Relaxed structures: amorphous SiO2/HfO2 with an oxide layer of 50% Li and 50% Zr

Each slab has the added oxide between SiO2 below and HfO2 above. Learned potentials melted, quenched and relaxed it. DFT then relaxed only its middle, for up to 12 steps.

A slab (Hf24Li4O106Si24Zr4), relaxed in r2SCAN:
162
Lattice="10.5 0 0 0 10.5 0 0 0 28" pbc="T T F"
O 8.34 2.939 5.051
O 9.342 5.638 5.291
O 2.795 9.296 5.482
O 4.373 0.968 5.639
O 0.444 3.66 5.65
O 0.24 7.899 5.615
Si 9.357 4.074 5.737
O 2.63 5.498 5.756
O 7.881 7.636 6.012
O 5.598 9.187 6.062
O 5.832 3.13 6.18
Si 9.432 7.019 6.159
Si 4.148 9.952 6.187
O 2.979 3.093 6.256
O 5.072 6.774 6.349
Si 1.805 4.212 6.381
Si 1.552 8.604 6.354
Si 4.413 2.364 6.488
Si 7.42 2.819 6.46
Si 6.339 7.835 6.626
Si 3.541 6.37 6.804
O 8.438 3.956 7.136
O 2.469 7.542 7.219
O 0.802 9.751 7.218
O 7.462 1.465 7.393
O 9.897 6.681 7.699
O 1.189 4.68 7.838
O 3.784 10.035 7.779
O 4.423 2.023 8.076
O 3.766 5.393 8.079
O 6.7 7.83 8.204
O 9.77 1.144 8.444
Si 0.62 0.262 8.457
O 1.883 1.278 8.458
Si 3.447 0.871 8.641
Si 0.252 5.694 8.699
Si 8.202 1.289 8.847
Li 8.034 4.428 8.938
Si 4.337 5.541 9.589
O 7.687 0.033 9.712
O 7.932 2.661 9.673
O 9.746 4.888 9.675
O 5.942 5.891 9.654
O 1.107 6.623 9.688
Si 6.811 7.289 9.732
O 0.439 9.889 9.783
O 3.52 0.511 10.197
O 8.296 6.877 10.233
O 3.96 4.134 10.262
O 3.652 6.81 10.267
O 6.369 8.484 10.722
Si 2.159 7.047 10.855
Si 9.049 5.646 11.012
O 2.168 8.635 11.146
Si 6.911 9.979 11.06
Si 7.535 3.058 11.235
O 5.703 0.467 11.344
O 5.975 2.968 11.329
O 7.852 4.614 11.313
Si 0.783 9.525 11.318
Si 4.133 0.68 11.7
Si 4.523 3.537 11.67
O 3.709 2.22 12.13
O 10.247 8.554 12.09
O 8.354 2.135 12.242
O 2.014 6.273 12.237
O 9.929 5.755 12.288
O 0.893 0.247 12.352
O 7.824 10.078 12.401
O 4.609 4.727 12.689
Li 3.309 8.299 12.936
O 3.771 10.214 12.897
Si 8.011 0.937 13.333
Li 0.341 1.809 13.315
Zr 0.803 5.785 13.788
O 4.444 7.122 13.828
Hf 0.088 9.359 13.954
Si 4.27 5.567 14.051
O 9.383 0.762 14.169
O 6.76 1.307 14.23
O 0.563 3.839 14.287
O 1.939 8.891 14.256
O 2.752 5.043 14.485
O 10.288 7.365 14.684
Li 5.749 7.843 14.876
Zr 3.165 10.336 14.934
O 1.356 1.162 15.067
O 3.989 1.708 15.245
O 5.25 4.965 15.191
Zr 2.264 3.063 15.299
O 5.067 9.593 15.531
Hf 5.896 1.106 16.048
O 10.091 9.609 15.961
Zr 9.928 1.202 16.413
O 7.901 0.467 16.689
O 0.899 6.167 16.787
O 6.068 7.078 16.809
Hf 10.12 7.815 16.812
O 0.942 3.041 16.95
O 3.353 3.713 16.882
O 2.942 9.771 16.914
O 8.885 3.075 16.987
O 8.789 6.289 16.968
Hf 4.852 5.107 17.107
O 3.611 6.749 17.149
O 6.016 2.785 17.167
Hf 10.082 4.687 17.459
Hf 4.744 8.61 17.466
O 5.605 0.055 17.835
O 0.353 0.628 18.025
O 0.918 8.253 18.327
Hf 7.336 6.756 18.407
Hf 7.465 3.189 18.467
O 6.297 4.996 18.497
Hf 2.14 6.595 18.502
O 8.718 8.449 18.513
Hf 7.437 10.116 18.523
Hf 2.312 3.26 18.561
Hf 1.956 10.109 18.586
O 0.956 4.816 18.91
O 6.199 8.393 18.915
O 3.009 1.399 18.987
O 8.752 4.806 19.018
O 3.517 4.902 19.04
O 8.267 1.409 19.106
O 3.374 8.427 19.073
O 2.205 3.147 20.677
O 7.456 3.147 20.668
O 2.206 6.646 20.679
O 7.457 6.646 20.668
O 2.205 10.148 20.678
O 7.455 10.148 20.668
O 4.73 3.142 20.873
O 9.983 3.144 20.868
O 4.731 6.641 20.871
O 9.984 6.644 20.866
O 4.73 10.142 20.873
O 9.982 10.142 20.869
Hf 3.617 1.393 21.165
Hf 8.87 1.393 21.153
Hf 3.617 4.892 21.164
Hf 8.87 4.893 21.152
Hf 3.619 8.392 21.163
Hf 8.87 8.392 21.152
Hf 0.952 3.142 22.261
Hf 6.207 3.141 22.255
Hf 0.952 6.642 22.26
Hf 6.206 6.641 22.254
Hf 0.953 10.142 22.261
Hf 6.207 10.141 22.255
O 2.247 1.396 22.637
O 7.5 1.395 22.625
O 2.247 4.893 22.636
O 7.499 4.894 22.623
O 2.247 8.395 22.634
O 7.499 8.394 22.622
O 5.06 1.392 22.686
O 10.306 1.392 22.681
O 5.059 4.892 22.686
O 10.305 4.894 22.682
O 5.059 8.391 22.686
O 10.305 8.391 22.683

A slab (Hf24Li4O106Si24Zr4), relaxed in r2SCAN:
162
Lattice="10.5 0 0 0 10.5 0 0 0 28" pbc="T T F"
O 6.88 1.986 5.077
O 9.453 3.037 5.067
O 0.9 5.006 5.17
O 8.8 5.603 5.291
O 7.811 8.13 5.312
O 8.746 0.333 5.45
O 3.539 5.602 5.468
O 6.226 5.941 5.57
O 4.389 0.881 5.729
Si 8.409 1.913 5.653
Si 9.922 4.499 5.687
O 1.839 7.519 5.681
O 4.967 3.49 5.776
Si 2.026 5.938 5.934
Si 7.684 6.596 5.913
Si 5.539 1.998 6
O 10.185 8.838 6
O 2.057 10.131 5.981
Si 4.941 5.082 6.087
Si 8.664 9.329 6.06
Si 1.22 8.806 6.424
Si 3.386 0.126 6.771
O 8.416 2.32 7.224
O 10.035 4.465 7.316
O 5.978 1.661 7.546
O 1.813 5.718 7.535
O 7.998 6.759 7.528
O 3.985 9.291 7.457
O 8.048 9.364 7.58
O 4.933 5.23 7.69
O 3.024 1.074 8.014
O 1.264 8.725 8.045
O 1.68 3.224 8.113
Si 0.859 4.606 8.23
O 5.887 7.891 8.239
Si 7.259 2.281 8.339
Si 7.469 8.053 8.38
Si 4.512 8.521 8.758
Si 2.746 2.354 8.948
O 6.704 3.681 8.976
Si 5.204 4.342 9.015
O 4.127 3.157 9.163
O 3.556 7.329 9.25
O 10.063 10.095 9.393
O 7.877 1.31 9.507
Si 0.771 9.014 9.534
O 0.459 4.998 9.725
O 7.768 8.169 9.98
O 4.782 9.551 9.964
O 0.429 7.578 10.236
Si 9.136 0.605 10.279
O 4.992 5.33 10.295
O 2.138 2.091 10.418
O 1.937 9.697 10.427
Si 3.904 6.496 10.596
Si 0.899 6.129 10.789
O 10.039 1.803 10.881
O 2.49 5.921 11.103
Si 7.752 8.781 11.52
Si 4.837 9.143 11.531
O 8.64 10.151 11.493
Si 0.982 2.084 11.577
O 4.516 7.543 11.67
O 6.319 9.406 12.038
Si 2.147 9.915 12.027
O 0.212 5.824 12.201
O 3.754 10.045 12.322
O 0.96 3.43 12.445
O 1.397 0.776 12.501
O 8.136 7.687 12.614
O 1.621 8.596 12.753
Si 10.446 4.759 13.438
Li 2.541 3.964 13.531
O 9.181 3.795 13.795
Li 7.87 2.063 13.934
Hf 1.105 7.554 14.322
O 10.002 6.183 14.377
Zr 8.399 7.521 14.641
O 9.86 8.815 14.551
O 9.386 1.217 14.698
O 1.017 4.328 14.693
O 2.543 6.409 14.924
O 3.64 3.882 15.021
O 6.369 1.683 15.131
Li 6.171 10.304 15.266
Zr 10.166 2.897 15.443
O 7.016 8.69 15.406
O 1.209 1.507 15.741
O 1.635 8.935 15.677
Hf 10.475 10.365 15.688
Hf 4.752 2.517 15.867
Hf 2.301 5.037 16.346
O 3.882 0.983 16.82
O 8.685 7.177 16.772
O 8.816 2.977 16.943
O 8.892 10.431 17.034
O 0.747 6.603 17.099
O 0.827 3.541 17.23
O 6.021 3.191 17.308
O 6.089 6.876 17.421
O 6.261 10.376 17.375
Hf 7.434 1.577 17.529
O 3.353 3.55 17.528
Hf 7.271 8.492 17.457
Hf 1.907 8.204 17.564
O 0.966 10.285 17.615
Zr 2.029 1.777 17.679
O 3.19 6.415 17.677
Li 6.947 5.148 17.809
O 3.592 8.832 18.451
Zr 9.803 6.69 18.643
O 8.608 5.06 18.715
Hf 9.886 3.491 18.824
Hf 4.749 6.972 18.813
Hf 4.726 10.459 18.76
Hf 4.736 3.225 18.942
O 8.722 8.592 18.949
Hf 9.868 10.305 18.899
O 8.682 1.543 19.075
O 3.446 1.529 19.219
O 0.762 8.405 19.241
O 6.038 1.628 19.278
O 0.7 1.711 19.27
O 5.529 5.079 19.309
O 5.951 8.668 19.312
O 0.58 5.081 19.371
O 4.744 3.345 20.973
O 9.994 3.34 20.964
O 4.744 6.845 20.971
O 9.992 6.843 20.965
O 4.746 10.347 20.972
O 9.995 10.345 20.968
O 2.025 3.346 21.16
O 7.273 3.347 21.166
O 2.024 6.844 21.164
O 7.274 6.848 21.172
O 2.025 10.344 21.163
O 7.275 10.349 21.167
Hf 0.91 1.594 21.445
Hf 0.911 5.093 21.446
Hf 0.912 8.594 21.448
Hf 6.159 1.597 21.456
Hf 6.162 5.097 21.456
Hf 6.162 8.598 21.454
Hf 3.495 3.344 22.555
Hf 8.749 3.344 22.553
Hf 3.498 6.843 22.556
Hf 8.752 6.845 22.556
Hf 3.497 10.344 22.555
Hf 8.749 10.347 22.555
O 4.795 1.594 22.932
O 10.047 1.595 22.925
O 4.796 5.096 22.931
O 10.047 5.093 22.921
O 4.795 8.594 22.928
O 10.047 8.59 22.924
O 2.352 1.597 22.971
O 7.604 1.598 22.98
O 2.353 5.094 22.977
O 7.606 5.095 22.982
O 2.353 8.595 22.978
O 7.605 8.601 22.982

A slab (Hf24Li4O106Si24Zr4), relaxed in r2SCAN:
162
Lattice="10.5 0 0 0 10.5 0 0 0 29" pbc="T T F"
O 8.882 0.385 5.331
O 0.942 1.291 5.425
O 6.196 0.616 5.644
O 3.593 0.827 5.559
O 0.524 9.231 5.554
O 0.556 6.672 5.786
Si 10.387 0.167 5.911
O 7.774 2.646 6.124
O 2.601 3.229 6.067
Si 7.65 1.052 6.177
Si 2.325 1.642 6.168
O 9.667 4.363 6.283
O 2.803 8.039 6.29
Si 1.197 8.036 6.407
Si 4.857 0.524 6.542
O 7.023 5.058 6.547
O 5.389 7.23 6.473
Si 8.195 3.984 6.903
O 4.294 5.002 6.878
Si 0.125 5.529 6.852
Si 5.708 5.776 7.135
Si 4.173 8.086 7.151
O 4.696 9.592 7.243
Si 2.924 4.26 7.282
O 10.269 0.291 7.522
O 1.544 5.079 7.512
O 7.701 0.554 7.729
O 2.305 1.253 7.771
O 4.858 1.587 7.8
O 9.619 6.216 7.946
O 0.794 8.129 8.004
O 8.791 8.791 8.426
Si 8.999 10.402 8.432
O 8.339 3.732 8.5
O 3.883 7.493 8.645
Si 3.509 1.893 8.677
O 3.242 3.494 8.687
O 5.988 5.991 8.723
Si 9.894 7.629 8.682
Si 5.115 7.002 9.678
O 9.466 0.428 9.92
O 3.61 1.049 9.99
Si 7.91 3.656 10.119
O 9.887 7.279 10.237
O 6.106 8.061 10.427
O 9.376 4.129 10.661
O 7.421 2.151 10.831
O 6.747 4.54 10.762
Li 4.915 4.348 10.917
O 4.343 6.209 10.872
Si 9.697 0.291 11.529
Si 3.598 1.479 11.508
Hf 9.852 5.798 11.525
O 1.276 6.009 11.65
O 2.349 2.414 11.773
O 4.954 2.359 11.805
O 8.617 9.685 11.989
Si 6.487 1.82 12.122
Zr 7.208 8.368 12.103
O 0.65 10.319 12.072
O 3.597 0.061 12.262
O 6.198 0.159 12.34
O 9.504 1.712 12.33
Zr 2.963 6.556 12.327
O 8.188 6.718 12.282
Li 7.116 5.183 12.457
O 2.203 8.345 12.616
O 0.582 3.875 12.85
O 3.228 4.593 12.939
Si 2.145 3.433 13.036
Si 4.849 10.017 13.084
Si 9.761 3.013 13.217
O 8.641 4.223 13.2
O 5.19 8.429 13.153
Si 1.231 9.409 13.306
O 6.822 2.309 13.661
O 10.475 8.691 14.094
O 2.197 2.519 14.363
O 3.456 6.846 14.448
O 4.754 0.243 14.526
O 7.343 8.081 14.518
O 2.041 10.156 14.503
O 6.437 5.414 14.711
O 9.785 2.716 14.823
O 8.197 0.07 15.014
Hf 7.703 3.954 15.025
Zr 5.559 7.257 15.072
Hf 6.526 0.932 15.406
O 1.726 4.914 15.394
Hf 9.024 8.833 15.371
Hf 2.994 1.142 15.538
Si 2.797 6.051 15.708
Li 2.691 8.86 16.097
O 7.129 2.542 16.345
Zr 0.472 3.592 16.308
O 4.766 8.63 16.28
O 4.629 2.031 16.357
O 8.941 4.501 16.485
O 4.212 5.728 16.457
O 1.921 7.109 16.655
O 9.667 7.141 16.656
O 1.97 2.412 17.019
O 2.507 10.434 17.105
O 6.33 0.281 17.336
O 9.277 9.594 17.31
Si 0.55 6.672 17.47
O 6.717 7.348 17.52
O 0.479 5.083 17.816
O 9.948 2.418 17.905
Hf 5.65 2.306 18.049
O 6.617 4.227 18.045
Hf 5.612 9.011 18.07
Hf 5.19 5.665 18.183
Hf 8.605 3.959 18.434
Hf 8.74 7.706 18.54
Hf 9.259 0.617 18.629
Hf 2.243 1.194 18.562
O 4.225 3.926 18.757
O 4.331 7.469 18.798
O 0.317 7.565 18.808
O 4.196 0.7 18.89
O 7.679 2.088 19.044
O 7.638 9.314 19.126
O 0.641 0.261 19.227
O 8.201 5.849 19.221
Li 1.165 8.97 19.862
O 5.528 5.73 20.248
O 5.502 2.265 20.302
O 5.449 9.257 20.262
O 8.89 0.493 20.724
O 8.869 3.868 20.672
O 8.88 7.694 20.735
O 2.992 2.19 20.802
Hf 4.52 0.501 20.926
Hf 4.418 3.99 20.858
O 3.135 5.75 20.924
Hf 4.424 7.489 20.885
O 2.999 9.227 20.866
Hf 7.392 2.246 21.141
Hf 7.391 5.749 21.14
Hf 7.392 9.247 21.143
O 6.502 0.497 21.766
O 0.477 2.237 21.797
O 6.503 3.997 21.758
O 0.476 5.742 21.799
O 6.501 7.497 21.767
O 0.476 9.241 21.808
Hf 9.914 0.495 22.513
Hf 9.915 3.995 22.5
Hf 9.914 7.495 22.509
O 3.554 0.493 22.686
Hf 2.228 2.242 22.733
O 3.556 3.997 22.685
Hf 2.228 5.743 22.735
O 3.558 7.495 22.697
Hf 2.229 9.241 22.739
O 8.7 2.245 22.86
O 8.698 5.739 22.855
O 8.697 9.241 22.866
O 1.188 0.495 23.582
O 1.189 3.99 23.573
O 1.187 7.489 23.58

A slab (Hf24Li4O106Si24Zr4), relaxed in r2SCAN:
162
Lattice="10.5 0 0 0 10.5 0 0 0 28" pbc="T T F"
O 8.595 2.858 5.06
O 0.786 3.398 5.236
O 10.207 0.818 5.324
O 5.875 2.416 5.381
O 2.65 5.409 5.398
O 3.262 2.797 5.535
O 3.583 8.041 5.608
O 1.741 9.798 5.6
Si 10.053 2.413 5.662
O 4.184 0.282 5.82
Si 2.167 3.931 5.939
Si 7.246 3.088 5.961
O 9.866 8.601 6.018
Si 4.482 1.883 6.065
Si 0.245 10.005 6.134
O 7.181 4.684 6.243
O 5.073 6.066 6.172
Si 3.532 6.531 6.212
O 7.477 7.368 6.21
Si 3.209 9.513 6.195
Si 6.567 6.095 6.746
Si 8.673 8.107 7.042
O 10.048 2.59 7.272
O 7.49 2.323 7.37
O 2.063 4.099 7.574
O 4.572 2.184 7.654
O 2.935 6.519 7.732
O 0.291 10.341 7.724
O 3.147 9.309 7.798
O 8.343 9.506 7.837
Si 8.811 2.454 8.292
O 8.938 7.068 8.311
O 6.499 6.269 8.367
Si 2.335 5.307 8.644
Si 9.527 10.202 8.734
O 9.057 1.166 9.202
Si 4.83 1.729 9.167
O 8.855 3.778 9.191
O 0.976 5.922 9.254
Si 7.66 6.822 9.355
Si 3.339 9.558 9.388
O 4.511 0.178 9.46
O 6.302 2.073 9.734
O 3.808 2.612 9.989
O 7.178 8.215 10.037
O 9.902 9.355 10.041
O 1.902 10.008 9.965
O 2.934 4.934 10.212
O 7.833 5.712 10.517
O 3.81 8.401 10.463
Si 8.647 4.306 10.702
Si 0.73 9.483 10.966
O 7.583 0.255 11.078
Si 3.319 3.59 11.137
Si 6.991 1.755 11.168
Zr 1.001 5.995 11.251
Si 7.173 9.201 11.32
O 7.946 3.045 11.487
O 9.969 4.774 11.481
O 0.976 8.003 11.627
O 2.121 2.77 11.821
Si 4.186 8.779 12.045
O 5.722 9.266 12.023
O 0.627 0.049 12.164
O 4.497 3.9 12.24
O 5.907 1.681 12.373
O 8.183 8.64 12.432
O 3.215 9.946 12.616
O 1.83 5.269 12.888
Zr 2.091 1.186 13.068
O 4.141 7.501 13.065
Si 5.06 2.746 13.273
Li 1.494 9 13.358
O 3.807 1.989 13.967
O 8.823 0.659 14.273
Hf 8.104 9.122 14.298
O 0.981 2.586 14.407
O 6.046 3.146 14.49
Hf 1.431 4.552 14.661
O 9.918 8.526 14.737
O 1.451 0.088 14.786
O 2.014 7.895 14.856
Zr 4.003 6.947 14.963
O 7.037 7.53 15.003
O 0.118 5.981 15.109
O 3.147 5.251 15.292
Zr 7.286 1.769 15.387
Si 0.488 7.514 15.372
O 6.725 10.196 15.404
Hf 10.322 1.262 15.462
O 9.017 3.045 15.742
Li 4.279 2.092 15.867
O 5.608 5.891 16.467
Si 6.977 6.853 16.467
O 4.008 8.354 16.453
Hf 2.265 9.754 16.507
O 8.604 0.786 16.839
O 6.002 1.606 16.916
O 8.354 6.118 16.89
O 0.645 8.046 16.907
O 3.408 0.776 16.963
O 0.85 4.228 16.965
O 0.639 0.476 17.167
Hf 9.246 4.284 17.267
Hf 6.585 10.21 17.524
O 6.56 8.046 17.561
O 3.665 3.642 17.651
O 7.38 3.975 18
Hf 5.489 4.458 18.111
Hf 4.382 7.873 18.445
O 2.776 6.441 18.489
O 2.634 9.061 18.479
Hf 9.592 0.664 18.591
Hf 1.924 4.495 18.593
Hf 3.642 1.701 18.728
O 9.655 2.728 18.753
Hf 1.121 7.77 18.798
O 7.942 10.025 18.9
O 5.166 9.734 18.994
O 0.309 5.922 19.155
O 5.366 6.136 19.179
O 2.017 2.6 19.29
O 5.318 2.668 19.263
O 0.088 9.483 19.269
Li 7.863 8.189 19.37
Li 8.044 3.415 19.618
O 3.945 0.881 20.826
O 9.196 0.887 20.82
O 3.942 4.384 20.823
O 9.19 4.386 20.821
O 3.944 7.884 20.826
O 9.193 7.878 20.823
O 1.221 0.879 21.022
O 6.473 0.881 21.012
O 1.219 4.381 21.026
O 6.469 4.381 21.014
O 1.221 7.875 21.024
O 6.471 7.881 21.014
Hf 0.106 2.63 21.307
Hf 5.355 2.63 21.304
Hf 0.105 6.128 21.313
Hf 5.355 6.131 21.303
Hf 0.108 9.628 21.307
Hf 5.354 9.631 21.308
Hf 2.692 0.878 22.411
Hf 7.942 0.881 22.403
Hf 2.693 4.378 22.412
Hf 7.939 4.38 22.405
Hf 2.692 7.877 22.413
Hf 7.94 7.88 22.405
O 1.544 2.629 22.838
O 3.985 2.63 22.777
O 6.792 2.631 22.831
O 9.233 2.633 22.776
O 1.546 6.128 22.844
O 3.988 6.131 22.78
O 6.793 6.131 22.829
O 9.234 6.13 22.785
O 1.544 9.627 22.836
O 3.986 9.633 22.783
O 6.793 9.631 22.831
O 9.234 9.633 22.773

A slab (Hf24Li4O106Si24Zr4), relaxed in r2SCAN:
162
Lattice="10.5 0 0 0 10.5 0 0 0 28" pbc="T T F"
O 2.804 2.815 5.096
O 8.186 3.61 5.077
O 5.684 2.677 5.243
O 4.209 0.537 5.307
O 9.304 6.249 5.334
O 0.268 4.088 5.417
O 7.726 0.898 5.461
O 0.856 7.983 5.519
Si 4.201 2.12 5.669
O 6.186 9.282 5.74
Si 7.235 2.443 5.752
Si 9.264 4.665 5.75
O 3.549 8.567 5.827
O 8.827 8.846 5.76
Si 1.425 3.113 5.988
Si 9.853 7.605 6.07
Si 4.667 9.713 6.128
Si 7.643 9.903 6.153
O 0.707 1.694 6.381
Si 2.077 8.446 6.502
O 1.689 9.894 7.107
O 4.124 2.274 7.275
O 8.797 4.752 7.305
O 7.365 2.613 7.374
O 1.978 3.761 7.373
Si 0.971 0.713 7.664
O 2.145 7.383 7.735
O 10.065 7.369 7.696
O 4.688 10.034 7.716
O 7.71 10.076 7.763
Si 2.926 2.761 8.242
Si 7.881 3.848 8.292
O 10.11 0.345 8.427
O 5.509 7.683 8.525
O 6.685 5.062 8.634
O 1.993 1.491 8.672
Si 0.854 7.152 8.699
Si 4.823 9.09 9.036
Si 8.757 10.152 8.987
O 1.482 5.764 9.399
Si 5.878 6.303 9.35
O 3.256 3.604 9.553
O 8.653 8.67 9.63
O 8.064 3.19 9.747
O 3.364 8.991 9.698
O 4.367 5.862 9.828
O 0.864 8.301 9.849
Si 2.909 5.138 10.003
O 8.456 0.666 10.174
O 5.741 9.777 10.176
O 6.818 6.899 10.575
Si 2.142 8.851 10.751
Si 7.909 1.994 10.877
Si 8.011 7.966 10.939
O 6.524 1.342 11.525
O 2.597 5 11.584
O 1.824 10.137 11.638
O 9.157 7.157 11.711
O 2.568 7.624 11.738
Si 6.223 10.22 11.662
O 7.514 9.193 11.935
Li 1.757 1.577 11.998
O 8.759 2.602 12.072
Si 2.245 6.27 12.529
O 5.255 9.828 12.876
O 0.701 6.197 13.002
O 0.164 1.223 13.151
Si 9.91 7.184 13.168
Si 9.278 1.961 13.505
O 10.305 8.713 13.526
Li 8.635 9.74 13.592
O 2.611 1.511 13.782
O 3.21 6.143 13.815
Zr 1.43 10.137 13.816
Li 5.016 6.557 14.022
O 8.221 0.941 14.12
O 8.832 6.482 14.183
O 3.175 9.301 14.316
O 9.395 3.337 14.419
Si 4.779 9.477 14.438
Li 6.727 1.584 14.937
O 6.648 3.958 15.146
O 5.375 8.046 15.058
Zr 8.41 4.808 15.173
O 5.324 0.24 15.312
Zr 2.591 2.418 15.462
O 1.26 4.047 15.572
O 3.882 4.009 15.642
Hf 2.369 5.719 15.606
O 1.056 7.216 15.609
O 1.055 0.221 15.706
Hf 5.561 3.833 16.871
O 6.622 2.067 17.013
O 9.285 5.441 17
O 6.507 5.753 16.99
O 3.799 6.24 16.979
O 4.006 1.91 17.065
O 6.78 9.203 17.129
Hf 5.495 7.575 17.215
O 9.627 9.18 17.247
O 1.458 2.225 17.278
O 9.441 2.195 17.27
Hf 0.095 7.352 17.313
O 4.172 9.203 17.266
Hf 5.5 0.353 17.388
Hf 0.15 0.516 17.433
O 1.33 5.635 17.599
Hf 0.3 3.861 17.679
O 1.551 7.935 18.481
O 1.719 0.296 18.727
Hf 7.998 2.157 18.709
O 6.904 3.894 18.702
Zr 7.906 5.673 18.71
Hf 8.105 9.169 18.703
Hf 2.885 2.119 18.763
Hf 2.978 5.617 18.788
Hf 2.977 9.193 18.825
O 6.947 0.412 18.934
O 4.225 3.997 18.894
O 6.87 7.442 18.865
O 1.722 3.82 19.145
O 9.397 7.289 19.116
O 9.446 0.413 19.207
O 4.261 0.478 19.219
O 9.438 3.949 19.218
O 4.172 7.374 19.221
O 3.063 2.156 20.857
O 8.314 2.164 20.86
O 3.069 5.662 20.856
O 8.317 5.661 20.862
O 3.067 9.168 20.861
O 8.318 9.161 20.861
O 0.342 2.162 21.057
O 5.592 2.16 21.054
O 0.345 5.66 21.051
O 5.595 5.662 21.058
O 0.344 9.161 21.059
O 5.597 9.162 21.052
Hf 4.478 0.41 21.345
Hf 9.73 0.411 21.345
Hf 4.481 3.911 21.34
Hf 9.728 3.911 21.345
Hf 4.482 7.413 21.342
Hf 9.73 7.41 21.345
Hf 1.816 2.16 22.444
Hf 7.063 2.16 22.445
Hf 1.816 5.659 22.44
Hf 7.067 5.66 22.448
Hf 1.816 9.161 22.446
Hf 7.066 9.161 22.444
O 3.109 0.412 22.82
O 8.357 0.413 22.816
O 3.111 3.91 22.811
O 8.36 3.913 22.82
O 3.111 7.413 22.812
O 8.361 7.411 22.818
O 0.667 0.412 22.872
O 5.916 0.41 22.871
O 0.669 3.914 22.87
O 5.918 3.911 22.869
O 0.669 7.408 22.871
O 5.919 7.415 22.873

A slab (Hf24Li4O106Si24Zr4), relaxed in r2SCAN:
162
Lattice="10.5 0 0 0 10.5 0 0 0 28" pbc="T T F"
O 7.322 1.73 5.172
O 6.641 9.567 5.252
O 9.236 10.458 5.281
O 7.495 7.1 5.438
O 0.609 8.67 5.397
O 7.77 4.581 5.49
O 1.306 0.767 5.64
Si 7.697 0.242 5.724
O 10.034 6.24 5.703
O 4.83 7.526 5.84
O 2.22 6.694 5.897
Si 0.179 10.134 5.935
Si 6.352 8.117 5.984
O 3.028 2.708 6.111
Si 7.357 3.101 6.078
Si 8.454 5.959 6.08
O 4.219 4.967 6.2
Si 0.727 7.261 6.198
Si 3.73 6.478 6.464
O 5.844 3.1 6.696
Si 1.938 1.7 6.813
Si 4.263 3.494 6.867
O 8.655 2.882 7.007
O 7.672 0.173 7.358
O 0.671 2.4 7.613
O 6.643 8.289 7.567
O 0.143 10.117 7.565
O 8.443 6.073 7.713
O 0.541 7.594 7.798
O 2.887 0.908 7.899
O 3.634 6.554 8.062
Si 9.725 2.888 8.195
Si 7.491 9.409 8.367
O 3.903 3.24 8.459
Si 0.024 8.908 8.646
O 10.012 4.357 8.829
O 8.93 8.782 8.836
Si 3.67 1.712 9.022
Si 8.732 5.313 9.114
O 5.123 1.091 9.189
O 9.148 2.043 9.475
Si 3.774 6.626 9.697
O 7.666 4.196 9.805
O 6.873 9.805 9.775
O 0.799 9.598 9.939
O 3.961 8.26 9.994
O 8.823 6.478 10.24
O 2.736 1.253 10.267
Si 6.008 0.497 10.384
O 4.897 5.793 10.409
O 2.303 6.217 10.397
Si 8.143 2.742 10.563
Si 1.712 0.103 10.872
O 6.909 1.734 10.876
Li 6.474 5.33 10.98
Si 4.047 9.011 11.41
O 2.082 3.757 11.464
O 0.062 5.216 11.525
O 5.076 10.278 11.493
Si 1.672 5.327 11.585
Si 9.356 6.232 11.768
O 2.573 9.571 11.785
O 1.032 1.151 11.937
O 8.722 3.101 12.007
Si 1.954 2.442 12.421
O 4.506 7.951 12.548
O 8.053 5.669 12.603
O 3.521 2.123 12.776
O 9.83 7.418 12.756
O 1.982 5.966 13.09
Li 4.218 5.941 13.219
O 5.943 3.375 13.26
O 7.106 8.681 13.37
Zr 7.842 3.721 13.72
Si 5.603 8.191 13.737
O 1.234 2.878 13.82
Si 4.475 2.947 13.828
Zr 8.091 7.163 14.24
O 3.72 4.332 14.267
O 5.917 6.704 14.281
Zr 0.868 7.506 14.486
O 4.967 9.271 14.74
Zr 1.677 4.501 14.869
O 10.482 5.685 14.886
O 9.646 8.547 14.934
Li 5.894 0.431 15.037
O 8.498 2.368 14.99
Li 1.424 0.147 15.141
O 4.673 1.932 15.06
O 2.175 8.88 15.078
O 8.051 5.127 15.208
O 2.435 6.302 15.802
Hf 3.779 9.174 16.363
O 7.927 7.41 16.45
O 0.076 0.249 16.611
O 2.693 0.487 16.557
O 2.585 3.674 16.584
O 7.993 0.141 16.668
Hf 9.226 1.838 16.724
O 10.387 3.728 16.681
O 5.186 3.85 16.826
Hf 9.334 5.577 16.755
O 0.077 7.274 16.833
O 4.845 7.339 16.848
O 5.184 0.223 16.865
Hf 3.956 5.498 16.915
Hf 4.038 2.014 17.021
Hf 9.245 9.018 16.96
O 7.766 2.283 18.01
O 2.507 8.859 18.027
O 7.759 5.402 18.062
Hf 6.615 0.157 18.249
Hf 1.407 0.273 18.204
Hf 6.486 7.332 18.153
Hf 1.286 3.684 18.256
Hf 6.527 3.834 18.309
Hf 1.394 7.213 18.323
O 2.57 5.535 18.392
O 2.535 2.033 18.522
O 7.8 8.916 18.462
O 0.003 1.962 18.63
O 5.296 2.009 18.707
O 0.002 5.462 18.672
O 5.261 5.582 18.707
O 5.338 9.018 18.741
O 0.028 9.071 18.688
O 6.412 7.264 20.35
O 1.163 0.264 20.362
O 6.413 0.264 20.351
O 1.162 3.762 20.358
O 6.41 3.767 20.352
O 1.164 7.268 20.357
O 3.885 0.268 20.544
O 3.881 3.765 20.543
O 9.134 7.268 20.546
O 9.138 0.265 20.552
O 9.136 3.766 20.551
O 3.886 7.266 20.551
Hf 5.001 2.017 20.831
Hf 10.253 2.016 20.843
Hf 4.999 5.515 20.833
Hf 10.249 5.518 20.837
Hf 5.002 9.017 20.831
Hf 10.253 9.015 20.842
Hf 2.42 0.265 21.943
Hf 7.665 0.264 21.938
Hf 2.415 3.764 21.941
Hf 7.662 3.765 21.938
Hf 2.415 7.265 21.942
Hf 7.662 7.265 21.936
O 1.121 2.017 22.319
O 6.369 2.018 22.305
O 1.117 5.519 22.31
O 6.365 5.516 22.308
O 1.123 9.014 22.317
O 6.369 9.016 22.306
O 3.565 2.015 22.36
O 8.81 2.015 22.364
O 3.559 5.511 22.362
O 8.807 5.518 22.361
O 3.566 9.018 22.361
O 8.811 9.013 22.364
